Relaxed structures: Fm-3m Au(111) on I4mm BaSrTi2O6(100) [perovskite (110)]

12 cells of Au(111) on 2 of BaSrTi2O6(100), with [10-1] along [010]; the film is strained by +5.0% and −4.1% in the plane and −0.6% along its normal. The learned potential PET-MAD placed the film on the substrate, for up to three pairs of terminations. DFT then relaxed up to 6 Å on each side of the interface, with the rest of the substrate held and the rest of the film rigid, and the same atoms of each slab alone.

The interface (Au60Ba14O84Sr14Ti28), relaxed in r2SCAN+rVV10:
200
Lattice="5.5771 0 0 0 15.8559 0 0 0 44.8" pbc="T T F"
O 1.207 2.054 7.058
O 4.337 5.779 7.057
O 1.207 9.982 7.058
O 4.337 13.707 7.057
Ba 5.574 7.88 7.98
Ba 5.574 15.808 7.98
O 2.77 7.865 8.102
O 2.77 15.793 8.102
Ti 2.512 1.963 8.218
O 2.804 3.895 8.217
Sr 5.548 3.917 8.229
Ti 3.041 5.895 8.226
Ti 2.512 9.891 8.218
O 2.804 11.822 8.217
Sr 5.548 11.845 8.229
Ti 3.041 13.823 8.226
O 4.341 1.905 9.432
O 1.213 5.858 9.412
O 4.341 9.833 9.432
O 1.213 13.786 9.412
O 1.497 1.866 9.707
O 4.062 5.955 9.713
O 1.497 9.794 9.707
O 4.062 13.883 9.713
Ti 5.515 1.982 10.942
O 5.566 3.871 10.939
Ti 0.052 5.98 10.94
Ti 5.515 9.91 10.942
O 5.566 11.799 10.939
Ti 0.052 13.908 10.94
Ba 2.774 3.931 10.983
O 0.016 7.843 10.95
Sr 2.796 7.917 10.975
Ba 2.774 11.859 10.983
O 0.016 15.771 10.95
Sr 2.796 15.845 10.975
O 1.398 1.908 12.345
O 4.179 1.908 12.345
O 1.398 9.836 12.345
O 4.179 9.836 12.345
O 1.391 5.872 12.352
O 4.186 5.872 12.352
O 1.391 13.8 12.352
O 4.186 13.8 12.352
Ti 2.788 1.984 13.743
O 2.788 3.88 13.743
Sr 0 3.954 13.743
Ti 2.788 5.948 13.743
O 2.788 7.844 13.743
Ba 0 7.895 13.743
Ti 2.788 9.912 13.743
O 2.788 11.808 13.743
Sr 0 11.882 13.743
Ti 2.788 13.876 13.743
Ba 0 15.823 13.743
O 2.788 15.772 13.743
O 1.398 1.908 15.141
O 4.179 1.908 15.141
O 1.391 5.872 15.134
O 4.186 5.872 15.134
O 1.398 9.836 15.141
O 4.179 9.836 15.141
O 1.391 13.8 15.134
O 4.186 13.8 15.134
Ti 0 1.984 16.532
O 0 3.88 16.532
Ba 2.788 3.931 16.532
Ti 0 5.948 16.532
O 0 7.844 16.532
Sr 2.788 7.918 16.532
Ti 0 9.912 16.532
O 0 11.808 16.532
Ba 2.788 11.859 16.532
Ti 0 13.876 16.532
O 0 15.772 16.532
Sr 2.788 15.846 16.532
O 1.398 1.908 17.922
O 4.179 1.908 17.922
O 1.391 5.872 17.93
O 4.186 5.872 17.93
O 1.398 9.836 17.922
O 4.179 9.836 17.922
O 1.391 13.8 17.93
O 4.186 13.8 17.93
Ti 2.788 1.984 19.32
O 2.788 3.88 19.32
Sr 0 3.954 19.32
Ti 2.788 5.948 19.32
O 2.788 7.844 19.32
Ba 0 7.895 19.32
Ti 2.788 9.912 19.32
O 2.788 11.808 19.32
Sr 0 11.882 19.32
Ti 2.788 13.876 19.32
Ba 0 15.823 19.32
O 2.788 15.772 19.32
O 4.199 1.921 20.664
O 1.374 5.863 20.662
O 4.205 9.854 20.665
O 1.367 13.786 20.661
O 1.426 1.886 20.772
O 4.162 5.891 20.767
O 1.43 9.816 20.781
O 4.159 13.817 20.774
Ti 0.054 1.985 22.124
O 0.01 3.871 22.111
Ba 2.801 3.925 22.08
Ti 5.533 5.973 22.127
O 5.575 7.842 22.121
Sr 2.777 7.89 22.079
Ti 0.045 9.914 22.12
O 0.01 11.797 22.119
Ba 2.799 11.854 22.072
Ti 5.541 13.902 22.122
O 5.562 15.768 22.121
Sr 2.789 15.853 22.08
O 4.055 1.872 23.337
O 1.539 5.935 23.337
O 4.037 9.773 23.331
O 1.56 13.895 23.327
O 1.232 1.92 23.642
O 4.37 5.849 23.656
O 1.198 9.855 23.668
O 4.405 13.766 23.679
Ti 3.021 1.955 24.833
O 2.788 3.892 24.833
Ti 2.585 5.892 24.826
Ti 2.974 9.883 24.795
O 2.785 11.822 24.791
Ti 2.626 13.824 24.791
Sr 0.025 3.913 24.866
O 2.781 7.85 24.894
Sr 0.022 11.837 24.927
O 2.83 15.794 24.893
Ba 5.562 7.878 25.08
Ba 0.034 15.796 25.077
O 4.395 2.053 25.96
O 1.231 5.76 25.971
O 4.29 9.977 25.988
O 1.32 13.686 25.989
Au 1.989 2.411 28.105
Au 3.655 5.293 28.134
Au 4.771 2.604 28.183
Au 0.874 5.1 28.188
Au 2.259 7.867 28.216
Au 0.879 10.375 28.168
Au 3.659 10.53 28.164
Au 2.029 13.052 28.159
Au 4.809 13.182 28.199
Au 3.421 15.71 28.221
Au 5.045 7.787 28.347
Au 0.64 15.765 28.336
Au 0.698 3.52 30.506
Au 3.471 3.536 30.509
Au 5 11.44 30.526
Au 2.213 11.471 30.508
Au 2.102 0.899 30.586
Au 4.869 0.919 30.585
Au 4.964 6.116 30.599
Au 2.175 6.162 30.551
Au 0.81 8.811 30.597
Au 3.588 8.846 30.581
Au 0.721 14.056 30.584
Au 3.501 14.098 30.578
Au 0.752 1.86 32.888
Au 3.541 1.86 32.888
Au 2.147 4.503 32.888
Au 4.935 4.503 32.888
Au 0.752 7.145 32.888
Au 3.541 7.145 32.888
Au 2.147 9.788 32.888
Au 4.935 9.788 32.888
Au 0.752 12.431 32.888
Au 3.541 12.431 32.888
Au 2.147 15.073 32.888
Au 4.935 15.073 32.888
Au 0.752 0.168 35.244
Au 3.54 0.168 35.244
Au 2.146 2.811 35.244
Au 4.934 2.811 35.244
Au 0.752 5.453 35.244
Au 3.54 5.453 35.244
Au 2.146 8.096 35.244
Au 4.934 8.096 35.244
Au 0.752 10.738 35.244
Au 3.54 10.738 35.244
Au 2.146 13.381 35.244
Au 4.934 13.381 35.244
Au 2.149 1.136 37.653
Au 4.938 1.136 37.653
Au 0.755 3.778 37.653
Au 3.543 3.778 37.653
Au 2.149 6.421 37.653
Au 4.938 6.421 37.653
Au 0.755 9.064 37.653
Au 3.543 9.064 37.653
Au 2.149 11.706 37.653
Au 4.938 11.706 37.653
Au 0.755 14.349 37.653
Au 3.543 14.349 37.653

The strained slab of Fm-3m Au(111) alone (Au60), relaxed in r2SCAN+rVV10:
60
Lattice="5.5771 0 0 0 15.8559 0 0 0 23.04" pbc="T T F"
Au 2.159 2.525 6.817
Au 4.947 2.525 6.817
Au 0.764 5.168 6.816
Au 3.553 5.167 6.816
Au 2.158 7.81 6.817
Au 4.946 7.81 6.816
Au 0.764 10.453 6.816
Au 3.553 10.452 6.816
Au 2.158 13.095 6.816
Au 4.946 13.096 6.816
Au 0.764 15.738 6.816
Au 3.552 15.737 6.816
Au 2.156 0.855 9.187
Au 4.945 0.854 9.187
Au 0.763 3.498 9.187
Au 3.551 3.497 9.188
Au 2.156 6.141 9.187
Au 4.945 6.14 9.187
Au 0.762 8.784 9.187
Au 3.551 8.783 9.188
Au 2.157 11.425 9.187
Au 4.945 11.427 9.187
Au 0.763 14.068 9.187
Au 3.551 14.068 9.188
Au 0.762 1.825 11.517
Au 3.551 1.825 11.517
Au 2.156 4.468 11.517
Au 4.945 4.468 11.517
Au 0.762 7.111 11.517
Au 3.551 7.111 11.517
Au 2.156 9.753 11.517
Au 4.945 9.753 11.517
Au 0.762 12.396 11.517
Au 3.551 12.396 11.517
Au 2.156 15.039 11.517
Au 4.945 15.039 11.517
Au 0.761 0.133 13.872
Au 3.55 0.133 13.872
Au 2.156 2.776 13.872
Au 4.944 2.776 13.872
Au 0.761 5.418 13.872
Au 3.55 5.418 13.872
Au 2.156 8.061 13.872
Au 4.944 8.061 13.872
Au 0.761 10.704 13.872
Au 3.55 10.704 13.872
Au 2.156 13.346 13.872
Au 4.944 13.346 13.872
Au 2.159 1.101 16.281
Au 4.947 1.101 16.281
Au 0.764 3.744 16.281
Au 3.553 3.744 16.281
Au 2.159 6.386 16.281
Au 4.947 6.386 16.281
Au 0.764 9.029 16.281
Au 3.553 9.029 16.281
Au 2.159 11.672 16.281
Au 4.947 11.672 16.281
Au 0.764 14.314 16.281
Au 3.553 14.314 16.281
